Relaxed structures from a DFT study of these cases:
- a 2-atom Sn cluster on bare θ-TaN(0001), ending in Ta
- a single Sn adatom on bare θ-TaN(0001), ending in Ta
- a 3-atom Sn cluster on bare θ-TaN(0001), ending in Ta
- a 4-atom Sn cluster on bare θ-TaN(0001), ending in Ta

They can include metastable forms and reference structures, such as a clean host or a free molecule. Learned potentials proposed many of the starting structures, and made any amorphous part.

A slab (N36Sn4Ta48), relaxed in RPBE with the first 36 atoms held:
88
Lattice="10.1499 0 0 -5.0749 8.79 0 0 0 27.1" pbc="T T F"
Ta 0 0 2
Ta 5.075 0 2
Ta 2.537 1.465 2
Ta 7.612 1.465 2
Ta 0 2.93 2
Ta 5.075 2.93 2
Ta -2.538 4.395 2
Ta 2.537 4.395 2
Ta 0 5.86 2
Ta 5.075 5.86 2
Ta -2.538 7.325 2
Ta 2.537 7.325 2
N 3.383 0 3.44
N 8.458 0 3.44
N 0.846 1.465 3.44
N 5.921 1.465 3.44
N -1.692 2.93 3.44
N 3.383 2.93 3.44
N 0.846 4.395 3.44
N 5.921 4.395 3.44
N -1.692 5.86 3.44
N 3.383 5.86 3.44
N -4.229 7.325 3.44
N 0.846 7.325 3.44
Ta 0 0 4.88
Ta 5.075 0 4.88
Ta 2.537 1.465 4.88
Ta 7.612 1.465 4.88
Ta 0 2.93 4.88
Ta 5.075 2.93 4.88
Ta -2.538 4.395 4.88
Ta 2.537 4.395 4.88
Ta 0 5.86 4.88
Ta 5.075 5.86 4.88
Ta -2.538 7.325 4.88
Ta 2.537 7.325 4.88
N 3.384 0 6.345
N 8.457 -0.001 6.346
N 0.845 1.464 6.346
N 5.92 1.467 6.346
N 3.383 2.93 6.346
N 8.457 2.931 6.346
N 0.846 4.393 6.347
N 5.92 4.397 6.347
N -1.691 5.86 6.345
N 3.384 5.859 6.348
N -4.229 7.324 6.349
N 0.846 7.325 6.344
Ta -0.001 0.001 7.814
Ta 5.076 0.002 7.806
Ta 2.538 1.464 7.81
Ta 7.609 1.465 7.811
Ta -0.003 2.928 7.812
Ta 5.072 2.934 7.81
Ta -2.538 4.397 7.81
Ta 2.538 4.393 7.813
Ta 0.003 5.857 7.81
Ta 5.076 5.862 7.822
Ta -2.534 7.325 7.811
Ta 2.536 7.324 7.814
N 3.396 0.011 9.243
N 0.853 1.464 9.245
N 5.909 1.474 9.25
N 3.387 2.912 9.244
N 8.437 2.935 9.242
N -1.673 5.85 9.244
N 0.838 7.326 9.24
N 8.444 -0.001 9.256
N 0.837 4.386 9.258
N 5.929 4.398 9.259
N 3.386 5.861 9.257
N -4.219 7.328 9.258
Ta 0.006 0.004 10.719
Ta 5.08 0.008 10.73
Ta 2.536 1.454 10.743
Ta 7.585 1.481 10.725
Ta -0.042 2.904 10.731
Ta 5.075 2.944 10.737
Ta -2.522 4.409 10.74
Ta 2.546 4.355 10.717
Ta 0.005 5.859 10.737
Ta -2.482 7.334 10.721
Ta 2.506 7.307 10.726
Ta 5.096 5.858 10.762
Sn 1.041 3.737 13.232
Sn 3.445 5.592 13.213
Sn -3.844 7.556 13.226
Sn 3.467 8.753 13.215

A slab (N36Sn4Ta48, net moment 4 μB), relaxed in r2SCAN+rVV10 with the first 36 atoms held:
88
Lattice="10.1499 0 0 -5.0749 8.79 0 0 0 27.1" pbc="T T F"
Ta 0 0 2
Ta 5.075 0 2
Ta 2.537 1.465 2
Ta 7.612 1.465 2
Ta 0 2.93 2
Ta 5.075 2.93 2
Ta -2.538 4.395 2
Ta 2.537 4.395 2
Ta 0 5.86 2
Ta 5.075 5.86 2
Ta -2.538 7.325 2
Ta 2.537 7.325 2
N 3.383 0 3.44
N 8.458 0 3.44
N 0.846 1.465 3.44
N 5.921 1.465 3.44
N -1.692 2.93 3.44
N 3.383 2.93 3.44
N 0.846 4.395 3.44
N 5.921 4.395 3.44
N -1.692 5.86 3.44
N 3.383 5.86 3.44
N -4.229 7.325 3.44
N 0.846 7.325 3.44
Ta 0 0 4.88
Ta 5.075 0 4.88
Ta 2.537 1.465 4.88
Ta 7.612 1.465 4.88
Ta 0 2.93 4.88
Ta 5.075 2.93 4.88
Ta -2.538 4.395 4.88
Ta 2.537 4.395 4.88
Ta 0 5.86 4.88
Ta 5.075 5.86 4.88
Ta -2.538 7.325 4.88
Ta 2.537 7.325 4.88
N 3.384 0 6.322
N 8.46 0 6.324
N 0.847 1.464 6.324
N 5.92 1.467 6.324
N 3.383 2.932 6.324
N 8.457 2.929 6.322
N 0.844 4.394 6.324
N 5.919 4.396 6.324
N -1.692 5.858 6.324
N 3.382 5.861 6.322
N -4.228 7.326 6.324
N 0.845 7.323 6.324
Ta 0.006 0 7.768
Ta 5.076 0 7.771
Ta 2.541 1.464 7.767
Ta 7.612 1.464 7.772
Ta -0.003 2.927 7.767
Ta 5.072 2.935 7.768
Ta 2.536 4.398 7.767
Ta 7.611 4.392 7.767
Ta -0.003 5.855 7.768
Ta 5.072 5.863 7.767
Ta -2.534 7.326 7.767
Ta 2.537 7.326 7.771
N 3.382 0 9.185
N 8.468 0 9.19
N 0.863 1.477 9.179
N 5.916 1.473 9.19
N -1.692 2.93 9.185
N 3.365 2.939 9.179
N 0.847 4.374 9.179
N 5.922 4.416 9.179
N -1.71 5.851 9.179
N 3.384 5.86 9.185
N -4.212 7.313 9.179
N 0.841 7.316 9.189
Ta 0.053 0 10.643
Ta 5.062 0 10.636
Ta 7.618 1.476 10.637
Ta 5.048 2.976 10.643
Ta -0.027 5.814 10.642
Ta 2.543 7.314 10.636
Ta 2.559 1.49 10.659
Ta 0.011 2.899 10.659
Ta 2.505 4.401 10.659
Ta 7.579 4.389 10.659
Ta 5.086 5.891 10.659
Ta -2.516 7.3 10.659
Sn 5.735 1.771 12.986
Sn 0.668 7.017 12.986
Sn 3.741 8.782 12.986
Sn 6.767 0.001 15.058

A slab (N36Sn4Ta48), relaxed in RPBE with the first 36 atoms held:
88
Lattice="10.1499 0 0 -5.0749 8.79 0 0 0 27.1" pbc="T T F"
Ta 0 0 2
Ta 5.075 0 2
Ta 2.537 1.465 2
Ta 7.612 1.465 2
Ta 0 2.93 2
Ta 5.075 2.93 2
Ta -2.538 4.395 2
Ta 2.537 4.395 2
Ta 0 5.86 2
Ta 5.075 5.86 2
Ta -2.538 7.325 2
Ta 2.537 7.325 2
N 3.383 0 3.44
N 8.458 0 3.44
N 0.846 1.465 3.44
N 5.921 1.465 3.44
N -1.692 2.93 3.44
N 3.383 2.93 3.44
N 0.846 4.395 3.44
N 5.921 4.395 3.44
N -1.692 5.86 3.44
N 3.383 5.86 3.44
N -4.229 7.325 3.44
N 0.846 7.325 3.44
Ta 0 0 4.88
Ta 5.075 0 4.88
Ta 2.537 1.465 4.88
Ta 7.612 1.465 4.88
Ta 0 2.93 4.88
Ta 5.075 2.93 4.88
Ta -2.538 4.395 4.88
Ta 2.537 4.395 4.88
Ta 0 5.86 4.88
Ta 5.075 5.86 4.88
Ta -2.538 7.325 4.88
Ta 2.537 7.325 4.88
N 3.384 0 6.345
N 8.46 0 6.347
N 0.848 1.464 6.346
N 5.92 1.466 6.347
N 3.383 2.932 6.346
N 8.457 2.929 6.345
N 0.844 4.394 6.346
N 5.919 4.396 6.346
N -1.692 5.858 6.346
N 3.382 5.861 6.345
N -4.227 7.326 6.346
N 0.845 7.324 6.347
Ta 0.005 0 7.811
Ta 5.076 0 7.816
Ta 2.541 1.465 7.81
Ta 7.611 1.464 7.816
Ta -0.002 2.927 7.81
Ta 5.072 2.934 7.811
Ta 2.536 4.398 7.81
Ta 7.611 4.392 7.81
Ta -0.003 5.855 7.811
Ta 5.073 5.863 7.81
Ta -2.534 7.325 7.81
Ta 2.537 7.326 7.816
N 0.861 1.474 9.247
N 3.367 2.939 9.247
N 0.846 4.377 9.247
N 5.921 4.413 9.247
N -1.708 5.851 9.247
N -4.214 7.316 9.247
N 3.383 0 9.253
N 8.467 0 9.256
N 5.916 1.473 9.256
N -1.692 2.93 9.253
N 3.383 5.86 9.253
N 0.841 7.317 9.256
Ta 0.046 0 10.731
Ta 5.066 0 10.725
Ta 2.554 1.484 10.741
Ta 7.617 1.473 10.726
Ta 0.007 2.906 10.74
Ta 5.052 2.97 10.731
Ta 2.513 4.401 10.74
Ta 7.587 4.389 10.74
Ta -0.023 5.82 10.731
Ta 5.082 5.884 10.741
Ta -2.521 7.306 10.74
Ta 2.542 7.317 10.725
Sn 0.649 6.986 13.149
Sn 5.717 1.806 13.15
Sn 3.779 8.785 13.151
Sn 6.766 0.002 15.27
